Relaxed point defects in Be2Si2AsP3 (C2)

Each is one defect in a periodic cell, named by the atoms that it adds and removes. Nearby atoms may have rearranged, and its site needn't be the most stable one. Unless it was free, the lattice is the bulk crystal's, which may come from another functional.

One interstitial O atom (As6Be12OP18Si12, charge -2), loosely relaxed in r2SCAN:
49
Lattice="3.4532 -7.7517 4.6257 3.4532 7.7517 4.6257 -4.613 0 9.2611" pbc="T T T"
P 1.123 -1.37 3.537
Be -0.513 0.014 3.993
Be 1.7 -2.609 5.228
Be 1.663 2.568 5.289
P 0.089 -3.948 5.741
P 0.026 1.221 5.76
Si 4.299 -5.102 6.404
Si 4.047 -0.071 6.386
Si 4.014 5.103 6.365
P 2.403 -6.523 6.903
P 2.315 -1.406 6.948
P 2.319 3.756 6.979
Si 0.638 -5.289 7.48
Si 0.611 -0.055 7.535
Si 0.585 5.097 7.485
P -1.165 3.858 8.121
P -1.124 -1.347 8.157
P 4.579 1.242 8.153
P 4.444 -3.904 8.344
Be -2.886 -0.148 8.623
Be 2.859 -2.558 8.729
Be 2.931 2.565 8.683
As 1.11 -3.853 9.273
As 1.105 1.394 9.295
As 1.185 6.498 9.271
Be -0.638 -2.608 9.87
Be 5.184 -0.005 9.867
Be -0.981 2.767 10.079
P -2.327 1.008 10.318
P 3.487 -1.302 10.38
O -2.227 3.562 10.785
Si 1.735 -5.25 11.042
Si 1.732 -0.045 11.023
Si 1.835 5.092 11.04
P 0.002 -6.585 11.593
P 0.017 -1.406 11.559
P 0.186 3.796 11.67
Si -1.84 4.83 11.964
Si -1.738 -5.243 12.139
Si -1.743 -0.131 12.108
P 2.32 1.23 12.8
Be 0.615 -2.564 13.258
Be 0.683 2.558 13.32
As -1.219 6.398 13.787
As -1.164 -3.822 13.866
As -1.166 1.343 13.862
Be 2.849 -0.019 14.504
P 1.174 -1.315 14.989
P 1.167 3.821 15.013

One interstitial O atom (As6Be12OP18Si12), loosely relaxed in r2SCAN:
49
Lattice="3.4532 -7.7517 4.6257 3.4532 7.7517 4.6257 -4.613 0 9.2611" pbc="T T T"
O 2.157 4.099 2.971
P 1.109 -1.338 3.481
Be -0.559 -0.026 3.98
As 3.397 1.381 4.575
Be 1.722 -2.568 5.179
Be 1.544 2.482 5.265
P 0.104 -3.897 5.671
P -0.057 1.173 5.75
Si 4.033 -0.029 6.345
Si 4.009 5.095 6.345
Si 3.867 -5.348 6.382
P 2.176 -6.685 6.874
P 2.316 -1.389 6.901
P 2.268 3.763 6.884
Si 0.537 -5.255 7.428
Si 0.554 5.095 7.445
Si 0.573 -0.085 7.493
P -1.167 -1.329 8.148
P 4.559 1.268 8.111
P -1.183 3.841 8.125
P 4.207 -4.145 8.251
Be 2.813 -2.599 8.626
Be 2.916 2.605 8.614
Be -2.807 0.062 8.668
As 1.082 -3.865 9.229
As 1.136 1.366 9.238
As 1.145 6.515 9.209
Be -0.667 -2.596 9.842
Be 5.054 -0.052 9.77
Be -0.626 2.635 9.853
P 3.419 -1.37 10.307
P -2.297 1.315 10.382
Si 1.696 -5.248 11.017
Si 1.698 -0.078 10.99
Si 1.851 5.136 10.963
P -0.03 -1.406 11.546
P 0.164 3.839 11.494
P -0.025 -6.562 11.559
Si -1.424 5.316 11.966
Si -1.747 -5.221 12.105
Si -1.761 -0.067 12.083
P 2.236 1.272 12.725
Be 0.591 2.614 13.242
Be 0.634 -2.577 13.266
As -1.138 -3.827 13.886
As -1.132 6.583 13.87
Be 2.853 0.073 14.415
P 1.21 -1.227 14.893
P 1.145 3.831 14.963

One interstitial O atom (As6Be12OP18Si12, charge -1, atomic moments summing to 0.6 μB), loosely relaxed in r2SCAN:
49
Lattice="3.4532 -7.7517 4.6257 3.4532 7.7517 4.6257 -4.613 0 9.2611" pbc="T T T"
P 1.117 -1.365 3.538
Be -0.509 0.017 3.989
As 3.448 -3.814 4.62
Be 1.699 -2.584 5.238
Be 1.663 2.565 5.28
P 0.096 -3.946 5.738
P 0.015 1.229 5.75
Si 4.307 -5.1 6.398
Si 4.036 -0.068 6.387
Si 4.024 5.101 6.374
P 2.416 -6.533 6.896
P 2.309 -1.398 6.97
P 2.309 3.76 6.968
Si 0.65 -5.29 7.478
Si 0.574 -0.053 7.519
Si 0.586 5.108 7.485
P -1.159 3.853 8.112
P -1.132 -1.364 8.156
P 4.555 1.238 8.165
P 4.449 -3.897 8.339
Be -2.872 -0.146 8.591
Be 2.859 -2.556 8.733
Be 2.917 2.608 8.684
As 1.113 -3.854 9.269
As 1.094 1.378 9.313
As 1.184 6.508 9.266
Be -0.635 -2.618 9.87
Be 5.179 -0.004 9.862
Be -0.959 2.787 10.059
P -2.339 0.971 10.31
P 3.486 -1.296 10.374
O -2.208 3.532 10.785
Si 1.723 -5.25 11.036
Si 1.844 5.1 11.022
Si 1.727 -0.06 11.061
P -0.014 -6.581 11.593
P 0.016 -1.427 11.565
P 0.205 3.796 11.667
Si -1.832 4.826 11.943
Si -1.728 -0.142 12.123
Si -1.753 -5.234 12.156
P 2.328 1.231 12.809
Be 0.616 -2.569 13.269
Be 0.693 2.557 13.324
As -1.209 6.397 13.795
As -1.16 1.349 13.861
Be 2.847 -0.019 14.509
P 1.169 -1.317 14.986
P 1.167 3.819 15.02
